Relaxed surfaces of Hf5NiSn3 (P63/mcm)

Miller indices refer to the conventional cell with roughly a = 8.4 Å, c = 5.7 Å. A slab's termination, or an adsorbate's site, needn't be the most stable one. Unless it was free, the lattice is the bulk crystal's, which may come from another functional.

A (0001) slab (40 Hf, 8 Ni and 24 Sn atoms), relaxed in LDA:
72
Lattice="8.4062 0 0 0 14.5599 0 0 0 26.3353" pbc="T T F"
Ni 4.229 7.279 7.559
Hf 0.01 4.829 7.697
Hf 4.198 12.153 7.695
Sn 3.293 0.074 8.7
Sn 6.656 2.865 8.701
Sn 2.599 4.342 8.725
Sn 7.613 7.338 8.733
Sn 2.487 10.149 8.726
Sn 6.778 11.622 8.709
Hf 0.965 1.817 9.111
Hf 5.232 5.625 9.088
Hf 2.291 7.237 9.091
Hf 5.162 8.967 9.095
Hf 1.047 12.795 9.119
Hf 6.321 14.511 9.113
Hf 4.202 2.41 10.208
Hf 0.005 9.719 10.205
Ni 8.389 0.005 10.414
Hf 8.401 4.828 10.356
Hf 4.205 12.158 10.356
Ni 4.219 7.27 10.687
Hf 7.321 1.903 11.714
Sn 1.678 2.839 11.734
Sn 0.916 7.3 11.737
Sn 1.63 11.679 11.739
Hf 7.309 12.68 11.715
Hf 2.162 14.544 11.723
Sn 5.096 0.035 11.753
Sn 5.826 4.419 11.756
Hf 3.101 5.383 11.797
Hf 6.411 7.283 11.782
Hf 3.122 9.171 11.794
Sn 5.874 10.13 11.757
Ni 8.388 0.011 13.039
Hf 0.004 4.848 13.146
Hf 4.199 2.432 13.189
Hf 0.003 9.698 13.176
Hf 4.201 12.142 13.159
Ni 4.222 7.269 13.297
Hf 1.102 1.897 14.538
Hf 1.082 12.669 14.541
Sn 6.783 2.861 14.579
Sn 2.525 4.441 14.601
Hf 5.288 5.377 14.621
Sn 7.514 7.245 14.582
Hf 2.041 7.296 14.612
Hf 5.3 9.16 14.621
Sn 2.573 10.161 14.596
Sn 6.736 11.709 14.578
Sn 3.287 14.54 14.599
Hf 6.198 14.557 14.553
Ni 8.391 0.01 15.649
Ni 4.221 7.275 15.921
Hf 4.209 2.452 15.979
Hf 8.404 9.682 15.979
Hf 0.001 4.87 16.127
Hf 4.198 12.121 16.131
Hf 1.912 0.043 17.245
Hf 7.377 1.655 17.247
Hf 3.238 5.463 17.225
Hf 6.288 7.329 17.222
Hf 3.156 9.045 17.217
Hf 7.448 12.873 17.241
Sn 1.604 2.938 17.611
Sn 5.954 4.415 17.634
Sn 0.91 7.206 17.635
Sn 5.831 10.218 17.627
Sn 1.716 11.691 17.609
Sn 4.997 14.502 17.603
Hf 4.193 2.451 18.638
Hf 0.005 9.686 18.641
Ni 8.381 0.001 18.777

A (11-20) slab (30 Hf, 6 Ni and 18 Sn atoms), relaxed in LDA:
54
Lattice="5.6677 0 0 0 14.5599 0 0 0 27.6637" pbc="T T F"
Hf 4.251 0 7.872
Sn 4.251 2.921 7.858
Sn 4.251 11.638 7.858
Hf 1.417 2.134 8.616
Hf 1.417 12.425 8.616
Sn 4.251 7.28 8.74
Ni 0.276 0 9.446
Ni 2.558 0 9.446
Hf 2.871 4.777 9.635
Hf 5.631 4.777 9.635
Hf 2.871 9.782 9.635
Hf 5.631 9.782 9.635
Sn 1.417 7.28 10.352
Hf 4.251 1.73 10.648
Hf 4.251 12.83 10.648
Sn 1.417 2.849 11.326
Sn 1.417 11.711 11.326
Hf 1.417 0 11.784
Hf 4.251 7.28 11.753
Sn 4.251 4.391 12.195
Sn 4.251 10.169 12.195
Hf 1.417 5.474 12.729
Hf 1.417 9.086 12.729
Sn 4.251 0 12.933
Hf 0 2.407 13.832
Hf 2.834 2.407 13.832
Ni 0 7.28 13.832
Ni 2.834 7.28 13.832
Hf 0 12.153 13.832
Hf 2.834 12.153 13.832
Sn 1.417 0 14.73
Hf 4.251 5.474 14.935
Hf 4.251 9.086 14.935
Sn 1.417 4.391 15.468
Sn 1.417 10.169 15.468
Hf 4.251 0 15.88
Hf 1.417 7.28 15.911
Sn 4.251 2.849 16.337
Sn 4.251 11.711 16.337
Hf 1.417 1.73 17.016
Hf 1.417 12.83 17.016
Sn 4.251 7.28 17.311
Hf 0.037 4.777 18.029
Hf 2.797 4.777 18.029
Hf 0.037 9.782 18.029
Hf 2.797 9.782 18.029
Ni 3.11 0 18.218
Ni 5.391 0 18.218
Sn 1.417 7.28 18.924
Hf 4.251 2.134 19.047
Hf 4.251 12.425 19.047
Hf 1.417 0 19.792
Sn 1.417 2.921 19.806
Sn 1.417 11.638 19.806

A (11-22) slab (50 Hf, 10 Ni and 30 Sn atoms), relaxed in LDA with the first 24 atoms held:
90
Lattice="10.1383 0 0 0 14.5599 0 0 0 25.7351" pbc="T T F"
Hf 1.358 5.436 11.098
Hf 1.358 9.124 11.098
Sn 6.296 7.28 11.186
Sn 9.863 0 12.199
Hf 4.662 1.844 12.288
Hf 4.662 12.716 12.288
Sn 9.247 4.425 12.614
Sn 9.247 10.135 12.614
Ni 6.337 0 12.868
Hf 1.268 2.427 12.868
Hf 6.337 4.853 12.868
Ni 1.268 7.28 12.868
Hf 3.825 7.28 12.852
Hf 8.849 7.28 12.883
Hf 6.337 9.707 12.868
Hf 1.268 12.133 12.868
Sn 3.427 4.425 13.121
Sn 3.427 10.135 13.121
Hf 8.011 1.844 13.447
Hf 8.011 12.716 13.447
Sn 2.811 0 13.536
Sn 6.378 7.28 14.549
Hf 1.177 5.436 14.637
Hf 1.177 9.124 14.637
Sn 6.312 0 7.696
Sn 6.028 4.558 7.688
Sn 6.028 10.002 7.688
Hf 1.764 1.736 7.892
Ni 8.066 7.28 7.939
Hf 1.764 12.824 7.892
Ni 3.559 0 8.173
Hf 8.002 2.447 8.179
Sn 0.224 4.33 8.164
Hf 3.121 4.733 8.176
Hf 3.121 9.827 8.176
Sn 0.224 10.23 8.164
Hf 8.002 12.113 8.179
Hf 5.638 7.28 8.384
Hf 0.442 7.28 8.514
Sn 9.703 0 8.645
Hf 4.78 2.148 8.819
Hf 4.78 12.412 8.819
Hf 8.155 5.507 9.739
Sn 3.117 7.28 9.675
Hf 8.155 9.052 9.739
Ni 4.932 0 10.274
Hf 9.815 2.4 10.444
Sn 2.568 2.905 10.396
Sn 2.568 11.655 10.396
Hf 9.815 12.16 10.444
Hf 2.295 0 10.488
Hf 4.743 4.903 10.505
Hf 4.743 9.657 10.505
Hf 7.384 0 10.599
Ni 9.883 7.28 10.747
Sn 6.924 2.91 10.799
Sn 6.924 11.65 10.799
Sn 5.75 2.91 14.936
Sn 5.75 11.65 14.936
Ni 2.791 7.28 14.988
Hf 5.29 0 15.137
Hf 0.24 0 15.247
Hf 7.931 4.903 15.231
Hf 7.931 9.657 15.231
Hf 2.859 2.4 15.292
Sn 10.106 2.905 15.339
Sn 10.106 11.655 15.339
Hf 2.859 12.16 15.292
Ni 7.741 0 15.461
Hf 4.519 5.507 15.996
Hf 4.519 9.052 15.996
Sn 9.557 7.28 16.06
Hf 7.893 2.148 16.916
Hf 7.893 12.412 16.916
Sn 2.971 0 17.09
Hf 2.093 7.28 17.221
Hf 7.036 7.28 17.352
Ni 9.115 0 17.562
Hf 4.671 2.447 17.556
Sn 2.311 4.33 17.571
Hf 9.553 4.733 17.559
Hf 9.553 9.827 17.559
Sn 2.311 10.23 17.571
Hf 4.671 12.113 17.556
Hf 0.771 1.736 17.843
Ni 4.608 7.28 17.796
Hf 0.771 12.824 17.843
Sn 6.361 0 18.039
Sn 6.646 4.558 18.047
Sn 6.646 10.002 18.047
